Relaxed structures from a DFT study of H2O2 adsorbed on TiN(111), with a full layer of O in the places of the next N

They can include metastable forms and reference structures, such as a clean host or a free molecule. Learned potentials proposed many of the starting structures, and made any amorphous part.

A slab (H2N36O26Ti48), relaxed in r2SCAN+rVV10 with the first 48 atoms held:
112
Lattice="10.3475 0 0 -5.1737 8.9612 0 0 0 26" pbc="T T F"
O 1.725 0 5
O 6.898 0 5
O -0.862 1.494 5
O 4.311 1.494 5
O 1.725 2.987 5
O 6.898 2.987 5
O -0.862 4.481 5
O 4.311 4.481 5
O -3.449 5.974 5
O 1.725 5.974 5
O -0.862 7.468 5
O 4.311 7.468 5
Ti 3.449 0 5.95
Ti 8.623 0 5.95
Ti 0.862 1.494 5.95
Ti 6.036 1.494 5.95
Ti -1.725 2.987 5.95
Ti 3.449 2.987 5.95
Ti 0.862 4.481 5.95
Ti 6.036 4.481 5.95
Ti -1.725 5.974 5.95
Ti 3.449 5.974 5.95
Ti -4.311 7.468 5.95
Ti 0.862 7.468 5.95
N 0 0 7.17
N 5.174 0 7.17
N 2.587 1.494 7.17
N 7.761 1.494 7.17
N 0 2.987 7.17
N 5.174 2.987 7.17
N -2.587 4.481 7.17
N 2.587 4.481 7.17
N 0 5.974 7.17
N 5.174 5.974 7.17
N -2.587 7.468 7.17
N 2.587 7.468 7.17
Ti 1.725 0 8.389
Ti 6.898 0 8.389
Ti -0.862 1.494 8.389
Ti 4.311 1.494 8.389
Ti 1.725 2.987 8.389
Ti 6.898 2.987 8.389
Ti -0.862 4.481 8.389
Ti 4.311 4.481 8.389
Ti -3.449 5.974 8.389
Ti 1.725 5.974 8.389
Ti -0.862 7.468 8.389
Ti 4.311 7.468 8.389
N 8.624 0.002 9.608
N 0.865 1.491 9.594
N 6.038 1.498 9.595
N -1.725 2.992 9.616
N 3.451 2.99 9.608
N 0.862 4.484 9.615
N 6.041 4.483 9.617
N -1.724 5.976 9.607
N 3.447 5.976 9.595
N -4.308 7.468 9.615
N 0.859 7.468 9.615
N -1.723 8.959 9.615
Ti 0.011 0.019 10.821
Ti 5.188 0.023 10.808
Ti 2.569 1.499 10.818
Ti 7.742 1.497 10.821
Ti 0.015 2.969 10.802
Ti 5.186 2.974 10.82
Ti 2.598 4.499 10.82
Ti -0.03 5.979 10.842
Ti 5.152 5.979 10.807
Ti -2.568 7.444 10.843
Ti 2.598 7.454 10.82
Ti -2.567 4.512 10.851
N 1.717 0.014 12.045
N 4.326 1.501 12.048
N 1.725 2.975 12.048
N 1.739 5.977 12.045
N 6.895 0.015 12.05
N -0.851 1.494 12.051
N 6.894 2.979 12.053
N -0.874 4.503 12.082
N 4.306 4.491 12.052
N -3.422 5.978 12.09
N -0.876 7.442 12.092
N 4.302 7.463 12.051
Ti 3.469 0.034 13.22
Ti -1.706 2.976 13.236
Ti 0.879 4.46 13.209
Ti 6.018 4.49 13.236
Ti 0.877 7.502 13.224
Ti 6.008 7.475 13.229
Ti 8.629 0.006 13.28
Ti 3.451 3 13.282
Ti 0.871 1.501 13.366
Ti 6.044 1.508 13.37
Ti 3.449 5.984 13.365
Ti -1.728 5.99 13.761
O 0 0.016 14.226
O 5.174 0.005 14.229
O 2.579 1.501 14.227
O 7.752 1.486 14.228
O 0.006 2.984 14.222
O 5.171 2.976 14.229
O 7.745 4.438 14.245
O 2.594 4.489 14.228
O 5.166 5.976 14.223
O 2.593 7.462 14.229
O 0.067 5.964 14.262
O -2.624 7.538 14.251
H -0.029 5.488 16.133
O -1.792 6.124 16.058
H -1.689 7.052 16.321
O -0.751 5.454 16.791

A slab (H2N36O26Ti48), relaxed in r2SCAN+rVV10 with the first 48 atoms held:
112
Lattice="10.3475 0 0 -5.1737 8.9612 0 0 0 26" pbc="T T F"
O 1.725 0 5
O 6.898 0 5
O -0.862 1.494 5
O 4.311 1.494 5
O 1.725 2.987 5
O 6.898 2.987 5
O -0.862 4.481 5
O 4.311 4.481 5
O -3.449 5.974 5
O 1.725 5.974 5
O -0.862 7.468 5
O 4.311 7.468 5
Ti 3.449 0 5.95
Ti 8.623 0 5.95
Ti 0.862 1.494 5.95
Ti 6.036 1.494 5.95
Ti -1.725 2.987 5.95
Ti 3.449 2.987 5.95
Ti 0.862 4.481 5.95
Ti 6.036 4.481 5.95
Ti -1.725 5.974 5.95
Ti 3.449 5.974 5.95
Ti -4.311 7.468 5.95
Ti 0.862 7.468 5.95
N 0 0 7.17
N 5.174 0 7.17
N 2.587 1.494 7.17
N 7.761 1.494 7.17
N 0 2.987 7.17
N 5.174 2.987 7.17
N -2.587 4.481 7.17
N 2.587 4.481 7.17
N 0 5.974 7.17
N 5.174 5.974 7.17
N -2.587 7.468 7.17
N 2.587 7.468 7.17
Ti 1.725 0 8.389
Ti 6.898 0 8.389
Ti -0.862 1.494 8.389
Ti 4.311 1.494 8.389
Ti 1.725 2.987 8.389
Ti 6.898 2.987 8.389
Ti -0.862 4.481 8.389
Ti 4.311 4.481 8.389
Ti -3.449 5.974 8.389
Ti 1.725 5.974 8.389
Ti -0.862 7.468 8.389
Ti 4.311 7.468 8.389
N 3.446 0 9.615
N 8.626 0.001 9.614
N 0.864 1.491 9.615
N 6.037 1.497 9.608
N -1.723 2.986 9.595
N 3.452 2.991 9.595
N 0.864 4.482 9.609
N 6.036 4.486 9.617
N -1.726 5.978 9.615
N 3.454 5.976 9.616
N -4.31 7.469 9.607
N 0.859 7.468 9.594
Ti 2.599 1.517 10.808
Ti 7.771 1.513 10.82
Ti -0.018 2.99 10.82
Ti 5.156 2.991 10.82
Ti -2.572 4.464 10.807
Ti 2.6 4.466 10.82
Ti 0.01 5.993 10.821
Ti -2.617 7.472 10.843
Ti 2.564 7.471 10.802
Ti -5.155 8.938 10.842
Ti 0.013 8.948 10.818
Ti 5.191 6.008 10.851
N -0.867 1.508 12.045
N 4.31 1.51 12.048
N -0.847 7.469 12.045
N 1.713 8.956 12.048
N 1.739 2.992 12.05
N 6.91 2.988 12.052
N -0.862 4.47 12.051
N 4.307 4.473 12.053
N -3.46 6 12.089
N 1.719 5.984 12.051
N 4.337 7.469 12.082
N -3.464 8.936 12.092
Ti 3.468 0.034 13.22
Ti 8.597 0.005 13.208
Ti 0.884 1.524 13.224
Ti 6.053 4.47 13.236
Ti -1.705 5.954 13.229
Ti 3.43 5.985 13.236
Ti 6.046 1.502 13.282
Ti 0.864 4.489 13.28
Ti -1.716 2.992 13.364
Ti 3.457 3.001 13.37
Ti 0.864 7.479 13.366
Ti -4.297 7.473 13.761
O 2.59 1.496 14.229
O 7.763 1.504 14.228
O -0.008 2.99 14.229
O 5.165 2.979 14.229
O -2.582 4.476 14.223
O 2.584 4.47 14.227
O 5.145 5.939 14.245
O 0.014 5.982 14.226
O 2.581 7.472 14.222
O 0.01 8.959 14.227
O 10.305 0.053 14.262
O -2.508 7.471 14.25
O -4.152 7.487 16.059
H 4.773 8.707 16.129
H -3.394 8.035 16.318
O 5.102 8.067 16.792

A slab (H2N36O26Ti48), relaxed in r2SCAN+rVV10 with the first 48 atoms held:
112
Lattice="10.3475 0 0 -5.1737 8.9612 0 0 0 26" pbc="T T F"
O 1.725 0 5
O 6.898 0 5
O -0.862 1.494 5
O 4.311 1.494 5
O 1.725 2.987 5
O 6.898 2.987 5
O -0.862 4.481 5
O 4.311 4.481 5
O -3.449 5.974 5
O 1.725 5.974 5
O -0.862 7.468 5
O 4.311 7.468 5
Ti 3.449 0 5.95
Ti 8.623 0 5.95
Ti 0.862 1.494 5.95
Ti 6.036 1.494 5.95
Ti -1.725 2.987 5.95
Ti 3.449 2.987 5.95
Ti 0.862 4.481 5.95
Ti 6.036 4.481 5.95
Ti -1.725 5.974 5.95
Ti 3.449 5.974 5.95
Ti -4.311 7.468 5.95
Ti 0.862 7.468 5.95
N 0 0 7.17
N 5.174 0 7.17
N 2.587 1.494 7.17
N 7.761 1.494 7.17
N 0 2.987 7.17
N 5.174 2.987 7.17
N -2.587 4.481 7.17
N 2.587 4.481 7.17
N 0 5.974 7.17
N 5.174 5.974 7.17
N -2.587 7.468 7.17
N 2.587 7.468 7.17
Ti 1.725 0 8.389
Ti 6.898 0 8.389
Ti -0.862 1.494 8.389
Ti 4.311 1.494 8.389
Ti 1.725 2.987 8.389
Ti 6.898 2.987 8.389
Ti -0.862 4.481 8.389
Ti 4.311 4.481 8.389
Ti -3.449 5.974 8.389
Ti 1.725 5.974 8.389
Ti -0.862 7.468 8.389
Ti 4.311 7.468 8.389
N 3.449 0.006 9.617
N 8.624 0.002 9.608
N 0.867 1.495 9.616
N 6.034 1.497 9.616
N 3.45 2.989 9.607
N 8.62 2.988 9.594
N 0.866 4.482 9.615
N 6.033 4.481 9.615
N -1.723 5.977 9.607
N 3.451 5.972 9.615
N -4.309 7.472 9.595
N 0.864 7.467 9.595
Ti 7.771 1.512 10.821
Ti -0.024 2.991 10.802
Ti 5.143 2.992 10.842
Ti -2.573 4.468 10.817
Ti 2.606 4.457 10.842
Ti 0.01 5.994 10.82
Ti 5.186 5.998 10.808
Ti -2.605 7.472 10.821
Ti 2.569 7.47 10.82
Ti -5.161 8.947 10.821
Ti 0.015 8.945 10.807
Ti 2.604 1.527 10.851
N 6.914 2.988 12.045
N -0.874 4.475 12.048
N -3.451 5.99 12.048
N 1.719 5.988 12.045
N -0.868 1.504 12.051
N 4.3 1.519 12.09
N 1.75 2.989 12.082
N 4.296 4.456 12.092
N -0.851 7.468 12.052
N 4.326 7.473 12.05
N -3.454 8.953 12.053
N 1.725 8.951 12.051
Ti 0.843 1.504 13.236
Ti 6.056 1.473 13.228
Ti 0.836 4.485 13.208
Ti 6.055 4.515 13.22
Ti 3.471 6.004 13.224
Ti -1.708 8.95 13.236
Ti 8.624 0.008 13.279
Ti -1.714 5.983 13.281
Ti -1.722 2.998 13.367
Ti -4.304 7.482 13.37
Ti 0.871 7.472 13.365
Ti 3.465 2.992 13.761
O 2.557 1.459 14.245
O 7.774 1.501 14.226
O -0.006 2.991 14.222
O -2.577 4.478 14.227
O 0.003 5.985 14.228
O 5.177 5.976 14.229
O -2.596 7.459 14.229
O 2.579 7.47 14.229
O 0.005 8.956 14.223
O 5.171 8.95 14.227
O 5.253 2.99 14.25
O 2.545 4.533 14.263
O 3.61 3.003 16.057
H 2.185 4.218 16.132
H 4.367 3.551 16.316
O 2.515 3.576 16.793

A slab (H2N36O26Ti48), relaxed in r2SCAN+rVV10 with the first 48 atoms held:
112
Lattice="10.3475 0 0 -5.1737 8.9612 0 0 0 26" pbc="T T F"
O 1.725 0 5
O 6.898 0 5
O -0.862 1.494 5
O 4.311 1.494 5
O 1.725 2.987 5
O 6.898 2.987 5
O -0.862 4.481 5
O 4.311 4.481 5
O -3.449 5.974 5
O 1.725 5.974 5
O -0.862 7.468 5
O 4.311 7.468 5
Ti 3.449 0 5.95
Ti 8.623 0 5.95
Ti 0.862 1.494 5.95
Ti 6.036 1.494 5.95
Ti -1.725 2.987 5.95
Ti 3.449 2.987 5.95
Ti 0.862 4.481 5.95
Ti 6.036 4.481 5.95
Ti -1.725 5.974 5.95
Ti 3.449 5.974 5.95
Ti -4.311 7.468 5.95
Ti 0.862 7.468 5.95
N 0 0 7.17
N 5.174 0 7.17
N 2.587 1.494 7.17
N 7.761 1.494 7.17
N 0 2.987 7.17
N 5.174 2.987 7.17
N -2.587 4.481 7.17
N 2.587 4.481 7.17
N 0 5.974 7.17
N 5.174 5.974 7.17
N -2.587 7.468 7.17
N 2.587 7.468 7.17
Ti 1.725 0 8.389
Ti 6.898 0 8.389
Ti -0.862 1.494 8.389
Ti 4.311 1.494 8.389
Ti 1.725 2.987 8.389
Ti 6.898 2.987 8.389
Ti -0.862 4.481 8.389
Ti 4.311 4.481 8.389
Ti -3.449 5.974 8.389
Ti 1.725 5.974 8.389
Ti -0.862 7.468 8.389
Ti 4.311 7.468 8.389
N 3.446 0 9.616
N 8.626 0.002 9.616
N 0.863 1.491 9.617
N 6.037 1.496 9.608
N -1.723 2.985 9.596
N 3.452 2.99 9.594
N 0.864 4.481 9.607
N 6.037 4.486 9.615
N -1.725 5.977 9.615
N 3.454 5.977 9.615
N -4.31 7.47 9.607
N 0.859 7.469 9.594
Ti 2.601 1.517 10.807
Ti 7.771 1.513 10.825
Ti -0.018 2.991 10.821
Ti 5.157 2.993 10.82
Ti -2.574 4.463 10.807
Ti 2.6 4.467 10.816
Ti 0.012 5.991 10.822
Ti 5.193 6.006 10.848
Ti -2.617 7.471 10.842
Ti 2.564 7.471 10.802
Ti -5.157 8.936 10.844
Ti 0.011 8.947 10.816
N 4.311 1.508 12.048
N 4.306 4.471 12.047
N 1.714 5.984 12.046
N -0.847 7.471 12.045
N -0.867 1.505 12.051
N 1.737 2.99 12.051
N 6.911 2.986 12.051
N -0.863 4.469 12.051
N -3.464 6.004 12.09
N 4.336 7.471 12.082
N -3.46 8.94 12.09
N 1.718 8.955 12.052
Ti 3.467 0.035 13.23
Ti 8.603 0.005 13.238
Ti 0.88 1.519 13.239
Ti 6.056 4.464 13.221
Ti -1.704 5.954 13.219
Ti 3.424 5.983 13.207
Ti 6.045 1.506 13.281
Ti 0.864 4.491 13.281
Ti -1.716 2.996 13.363
Ti 3.455 3.005 13.368
Ti 0.865 7.482 13.367
Ti -4.296 7.474 13.759
O 10.318 0.04 14.245
O 2.595 1.502 14.222
O 7.76 1.506 14.226
O -0.006 2.994 14.227
O 5.163 2.983 14.23
O -2.586 4.483 14.231
O 2.588 4.473 14.229
O 0.014 5.982 14.227
O -2.508 7.47 14.249
O 2.582 7.463 14.222
O 0.01 8.958 14.226
O 5.132 5.927 14.262
H 4.772 6.239 16.129
O -4.149 7.454 16.057
H -3.393 6.901 16.313
O 5.103 6.879 16.791

A slab (H2N36O26Ti48), relaxed in r2SCAN+rVV10 with the first 48 atoms held:
112
Lattice="10.3475 0 0 -5.1737 8.9612 0 0 0 26" pbc="T T F"
O 1.725 0 5
O 6.898 0 5
O -0.862 1.494 5
O 4.311 1.494 5
O 1.725 2.987 5
O 6.898 2.987 5
O -0.862 4.481 5
O 4.311 4.481 5
O -3.449 5.974 5
O 1.725 5.974 5
O -0.862 7.468 5
O 4.311 7.468 5
Ti 3.449 0 5.95
Ti 8.623 0 5.95
Ti 0.862 1.494 5.95
Ti 6.036 1.494 5.95
Ti -1.725 2.987 5.95
Ti 3.449 2.987 5.95
Ti 0.862 4.481 5.95
Ti 6.036 4.481 5.95
Ti -1.725 5.974 5.95
Ti 3.449 5.974 5.95
Ti -4.311 7.468 5.95
Ti 0.862 7.468 5.95
N 0 0 7.17
N 5.174 0 7.17
N 2.587 1.494 7.17
N 7.761 1.494 7.17
N 0 2.987 7.17
N 5.174 2.987 7.17
N -2.587 4.481 7.17
N 2.587 4.481 7.17
N 0 5.974 7.17
N 5.174 5.974 7.17
N -2.587 7.468 7.17
N 2.587 7.468 7.17
Ti 1.725 0 8.389
Ti 6.898 0 8.389
Ti -0.862 1.494 8.389
Ti 4.311 1.494 8.389
Ti 1.725 2.987 8.389
Ti 6.898 2.987 8.389
Ti -0.862 4.481 8.389
Ti 4.311 4.481 8.389
Ti -3.449 5.974 8.389
Ti 1.725 5.974 8.389
Ti -0.862 7.468 8.389
Ti 4.311 7.468 8.389
N 3.433 0.004 9.602
N 8.623 0.003 9.608
N 0.847 1.49 9.614
N 6.045 1.496 9.613
N 3.443 2.988 9.613
N 8.62 2.981 9.614
N 0.87 4.5 9.6
N 6.046 4.467 9.601
N -1.718 5.984 9.612
N 3.447 5.985 9.61
N -4.316 7.478 9.609
N 0.874 7.479 9.613
Ti 5.135 0.015 10.768
Ti 2.554 1.492 10.818
Ti 0.015 3.033 10.766
Ti 5.17 2.986 10.806
Ti -2.575 4.486 10.802
Ti 2.588 4.513 10.827
Ti 5.195 5.945 10.76
Ti 0.027 6.006 10.82
Ti -2.61 7.484 10.828
Ti 10.304 0.004 10.881
Ti 7.786 1.462 10.876
Ti 2.614 7.512 10.885
N 6.831 0.008 12.013
N 4.303 1.497 12.049
N -0.829 1.558 12.013
N 6.903 2.982 12.048
N -0.857 4.49 12.046
N 4.32 4.477 12.047
N -3.445 5.968 12.046
N 4.347 7.414 12.004
N 1.726 0.008 12.059
N 1.723 2.995 12.05
N 1.723 5.982 12.06
N -0.865 7.474 12.053
Ti 0.79 1.45 13.25
Ti 3.466 6.034 13.216
Ti 5.986 7.496 13.219
Ti 3.46 0.002 13.314
Ti 6.147 1.432 13.312
Ti 8.64 2.874 13.307
Ti 0.879 4.477 13.318
Ti 6.041 4.503 13.292
Ti 0.953 7.517 13.253
Ti 3.469 2.975 13.381
Ti -1.706 5.974 13.384
O 5.174 0.015 14.222
O 2.599 1.505 14.208
O -0.007 3.001 14.223
O 5.166 2.99 14.203
O -2.579 4.496 14.2
O 2.594 4.459 14.206
O -0.011 5.969 14.21
O 5.183 5.964 14.237
O -2.572 7.453 14.206
O 7.716 1.584 14.275
O 2.587 7.449 14.347
O -5.15 8.958 14.347
Ti 3.72 8.505 15.471
H 4.875 6.513 16.145
H 7.784 1.472 16.448
O 4.428 7.279 16.539
O 8.246 0.665 16.703

A slab (H2N36O26Ti48), relaxed in rev-vdW-DF2 with the first 48 atoms held:
112
Lattice="10.362 0 0 -5.181 8.9737 0 0 0 26.0364" pbc="T T F"
O 1.727 0 5.007
O 6.908 0 5.007
O -0.863 1.496 5.007
O 4.317 1.496 5.007
O 1.727 2.991 5.007
O 6.908 2.991 5.007
O -0.863 4.487 5.007
O 4.317 4.487 5.007
O -3.454 5.982 5.007
O 1.727 5.982 5.007
O -0.863 7.479 5.007
O 4.317 7.479 5.007
Ti 3.454 0 5.958
Ti 8.635 0 5.958
Ti 0.863 1.496 5.958
Ti 6.045 1.496 5.958
Ti -1.727 2.991 5.958
Ti 3.454 2.991 5.958
Ti 0.863 4.487 5.958
Ti 6.045 4.487 5.958
Ti -1.727 5.982 5.958
Ti 3.454 5.982 5.958
Ti -4.317 7.479 5.958
Ti 0.863 7.479 5.958
N 0 0 7.18
N 5.181 0 7.18
N 2.591 1.496 7.18
N 7.772 1.496 7.18
N 0 2.991 7.18
N 5.181 2.991 7.18
N -2.591 4.487 7.18
N 2.591 4.487 7.18
N 0 5.982 7.18
N 5.181 5.982 7.18
N -2.591 7.479 7.18
N 2.591 7.479 7.18
Ti 1.727 0 8.401
Ti 6.908 0 8.401
Ti -0.863 1.496 8.401
Ti 4.317 1.496 8.401
Ti 1.727 2.991 8.401
Ti 6.908 2.991 8.401
Ti -0.863 4.487 8.401
Ti 4.317 4.487 8.401
Ti -3.454 5.982 8.401
Ti 1.727 5.982 8.401
Ti -0.863 7.479 8.401
Ti 4.317 7.479 8.401
N 3.451 0 9.628
N 8.638 0.002 9.628
N 0.864 1.493 9.629
N 6.046 1.498 9.62
N -1.725 2.99 9.61
N 3.456 2.994 9.608
N 0.865 4.488 9.62
N 6.045 4.492 9.627
N -1.728 5.986 9.627
N 3.459 5.986 9.627
N -4.316 7.481 9.621
N 0.861 7.479 9.609
Ti 2.603 1.516 10.822
Ti 7.78 1.513 10.839
Ti -0.015 2.996 10.836
Ti 5.167 2.997 10.835
Ti -2.579 4.473 10.822
Ti 2.601 4.476 10.831
Ti 0.011 5.997 10.836
Ti 2.572 7.482 10.818
Ti 0.01 8.963 10.831
Ti 5.198 6.011 10.86
Ti -2.616 7.482 10.855
Ti -5.166 8.953 10.857
N -0.867 1.506 12.065
N 4.318 1.51 12.063
N 1.739 2.995 12.065
N 6.92 2.99 12.065
N -0.864 4.476 12.065
N 4.313 4.479 12.061
N -3.47 6.014 12.106
N 1.716 5.992 12.061
N -0.849 7.482 12.059
N 4.347 7.481 12.099
N -3.467 8.951 12.105
N 1.721 8.968 12.066
Ti 3.472 0.036 13.249
Ti 6.065 4.468 13.24
Ti -1.706 5.961 13.239
Ti 3.426 5.991 13.229
Ti 8.613 0.004 13.257
Ti 0.883 1.522 13.259
Ti 6.052 1.507 13.301
Ti 0.866 4.497 13.301
Ti -1.719 2.999 13.373
Ti 3.461 3.008 13.375
Ti 0.865 7.491 13.374
Ti -4.306 7.483 13.764
O 2.597 1.503 14.247
O 2.586 7.475 14.247
O 10.333 0.042 14.269
O 7.771 1.507 14.252
O -0.005 2.998 14.253
O 5.172 2.988 14.256
O -2.59 4.49 14.255
O 2.591 4.48 14.255
O 5.139 5.932 14.288
O 0.012 5.99 14.253
O -2.513 7.482 14.274
O 0.009 8.972 14.252
O -4.159 7.466 16.123
H 4.858 6.138 16.165
H -3.345 6.966 16.353
O 5.171 6.763 16.867

A slab (H2N36O26Ti48), relaxed in vdW-DF2 with the first 48 atoms held:
112
Lattice="10.6041 0 0 -5.3021 9.1834 0 0 0 26.6448" pbc="T T F"
O 1.768 0 5.124
O 7.069 0 5.124
O -0.883 1.531 5.124
O 4.418 1.531 5.124
O 1.768 3.061 5.124
O 7.069 3.061 5.124
O -0.883 4.592 5.124
O 4.418 4.592 5.124
O -3.535 6.122 5.124
O 1.768 6.122 5.124
O -0.883 7.653 5.124
O 4.418 7.653 5.124
Ti 3.534 0 6.098
Ti 8.837 0 6.098
Ti 0.883 1.531 6.098
Ti 6.186 1.531 6.098
Ti -1.768 3.061 6.098
Ti 3.534 3.061 6.098
Ti 0.883 4.592 6.098
Ti 6.186 4.592 6.098
Ti -1.768 6.122 6.098
Ti 3.534 6.122 6.098
Ti -4.418 7.653 6.098
Ti 0.883 7.653 6.098
N 0 0 7.348
N 5.302 0 7.348
N 2.651 1.531 7.348
N 7.953 1.531 7.348
N 0 3.061 7.348
N 5.302 3.061 7.348
N -2.651 4.592 7.348
N 2.651 4.592 7.348
N 0 6.122 7.348
N 5.302 6.122 7.348
N -2.651 7.653 7.348
N 2.651 7.653 7.348
Ti 1.768 0 8.597
Ti 7.069 0 8.597
Ti -0.883 1.531 8.597
Ti 4.418 1.531 8.597
Ti 1.768 3.061 8.597
Ti 7.069 3.061 8.597
Ti -0.883 4.592 8.597
Ti 4.418 4.592 8.597
Ti -3.535 6.122 8.597
Ti 1.768 6.122 8.597
Ti -0.883 7.653 8.597
Ti 4.418 7.653 8.597
N 0.879 1.522 9.845
N 8.841 3.045 9.84
N 3.547 3.082 9.836
N 0.868 7.648 9.84
N 6.184 7.65 9.844
N -1.773 9.175 9.845
N 6.195 1.526 9.852
N 0.875 4.597 9.852
N 6.184 4.599 9.853
N -1.783 6.128 9.851
N 3.541 6.125 9.853
N 3.547 9.173 9.851
Ti 2.675 1.572 11.006
Ti 7.968 4.546 11.034
Ti 2.604 7.644 11.034
Ti 7.984 1.496 11.099
Ti 0.003 3.03 11.083
Ti 5.313 3.059 11.074
Ti 2.643 4.6 11.074
Ti -0.045 6.132 11.099
Ti -0.029 9.17 11.082
Ti 5.329 6.169 11.162
Ti -2.71 7.658 11.161
Ti -5.268 9.135 11.162
N 1.809 0.073 12.284
N 4.416 1.547 12.321
N 1.783 3.067 12.321
N 7.076 3.051 12.341
N -0.884 4.59 12.35
N 4.421 4.596 12.331
N -3.502 6.064 12.317
N 1.755 6.122 12.341
N 4.351 7.653 12.317
N 1.766 9.182 12.35
N -0.882 1.53 12.352
N -0.886 7.654 12.352
Ti 3.504 0.011 13.509
Ti 0.909 1.509 13.509
Ti -1.741 3.119 13.65
Ti 6.198 4.727 13.637
Ti -1.878 6.227 13.601
Ti 3.645 6.201 13.636
Ti 3.68 9.14 13.601
Ti 6.252 1.554 13.734
Ti 3.528 3.051 13.683
Ti 0.869 4.661 13.735
Ti 0.92 7.706 13.65
O 5.329 0.031 14.533
O 2.662 1.55 14.542
O 5.297 3.029 14.532
O 0.013 3.1 14.533
O 2.625 4.572 14.532
O 7.961 1.543 14.551
O 7.94 4.591 14.565
O 5.195 5.937 14.65
O 0.007 6.136 14.551
O 2.656 7.641 14.565
O 0.045 0.069 14.736
O -2.614 7.727 14.736
Ti -4.004 8.371 15.905
H 5.427 6.342 16.604
O 5.875 7.117 16.994
O 1.99 0.385 17.1
H 1.927 0.275 18.062

A slab (H2N36O26Ti48), relaxed in RPBE with the first 48 atoms held:
112
Lattice="10.4686 0 0 -5.2343 9.066 0 0 0 26.3042" pbc="T T F"
O 1.745 0 5.059
O 6.979 0 5.059
O -0.872 1.512 5.059
O 4.361 1.512 5.059
O 1.745 3.022 5.059
O 6.979 3.022 5.059
O -0.872 4.533 5.059
O 4.361 4.533 5.059
O -3.489 6.044 5.059
O 1.745 6.044 5.059
O -0.872 7.555 5.059
O 4.361 7.555 5.059
Ti 3.489 0 6.02
Ti 8.724 0 6.02
Ti 0.872 1.512 6.02
Ti 6.107 1.512 6.02
Ti -1.745 3.022 6.02
Ti 3.489 3.022 6.02
Ti 0.872 4.533 6.02
Ti 6.107 4.533 6.02
Ti -1.745 6.044 6.02
Ti 3.489 6.044 6.02
Ti -4.361 7.555 6.02
Ti 0.872 7.555 6.02
N 0 0 7.254
N 5.234 0 7.254
N 2.617 1.512 7.254
N 7.852 1.512 7.254
N 0 3.022 7.254
N 5.234 3.022 7.254
N -2.617 4.533 7.254
N 2.617 4.533 7.254
N 0 6.044 7.254
N 5.234 6.044 7.254
N -2.617 7.555 7.254
N 2.617 7.555 7.254
Ti 1.745 0 8.487
Ti 6.979 0 8.487
Ti -0.872 1.512 8.487
Ti 4.361 1.512 8.487
Ti 1.745 3.022 8.487
Ti 6.979 3.022 8.487
Ti -0.872 4.533 8.487
Ti 4.361 4.533 8.487
Ti -3.489 6.044 8.487
Ti 1.745 6.044 8.487
Ti -0.872 7.555 8.487
Ti 4.361 7.555 8.487
N 3.49 0.001 9.722
N 8.724 0.002 9.722
N 0.873 1.512 9.723
N 6.107 1.513 9.722
N -1.744 3.024 9.721
N 3.49 3.023 9.721
N 0.874 4.535 9.722
N 6.107 4.535 9.721
N -1.743 6.045 9.722
N 3.491 6.046 9.722
N -4.361 7.556 9.721
N 0.874 7.557 9.721
Ti 0.001 0 10.947
Ti 5.235 0.002 10.943
Ti 2.619 1.513 10.946
Ti 7.853 1.515 10.946
Ti 0 3.026 10.944
Ti 5.234 3.026 10.948
Ti -2.616 4.535 10.947
Ti 2.62 4.534 10.948
Ti 0.004 6.047 10.947
Ti 5.237 6.047 10.947
Ti -2.618 7.557 10.947
Ti 2.618 7.558 10.946
N 1.747 0.004 12.197
N 6.981 0.003 12.198
N -0.871 1.514 12.197
N 4.363 1.514 12.197
N 1.746 3.025 12.198
N 6.983 3.024 12.197
N -0.87 4.535 12.197
N 4.363 4.535 12.197
N -3.488 6.049 12.197
N 1.744 6.048 12.197
N -0.87 7.559 12.197
N 4.364 7.56 12.198
Ti 6.114 4.548 13.44
Ti 3.5 6.058 13.439
Ti 3.498 0.015 13.457
Ti 8.734 0.014 13.465
Ti 0.882 1.527 13.457
Ti 6.114 1.529 13.454
Ti -1.738 3.041 13.462
Ti 3.501 3.041 13.463
Ti 0.883 4.55 13.458
Ti -1.739 6.058 13.453
Ti -4.353 7.568 13.456
Ti 0.883 7.57 13.463
O -0.001 0.004 14.393
O 5.235 0.001 14.396
O 2.619 1.513 14.395
O 7.853 1.513 14.396
O 0 3.024 14.395
O 5.234 3.023 14.398
O -2.614 4.535 14.398
O 2.618 4.533 14.398
O 0.001 6.047 14.396
O 5.237 6.046 14.413
O -2.614 7.557 14.396
O 2.617 7.56 14.395
H 5.159 6.151 16.766
O 5.013 6.327 17.716
O 5.81 7.559 17.868
H -3.942 7.225 18.439
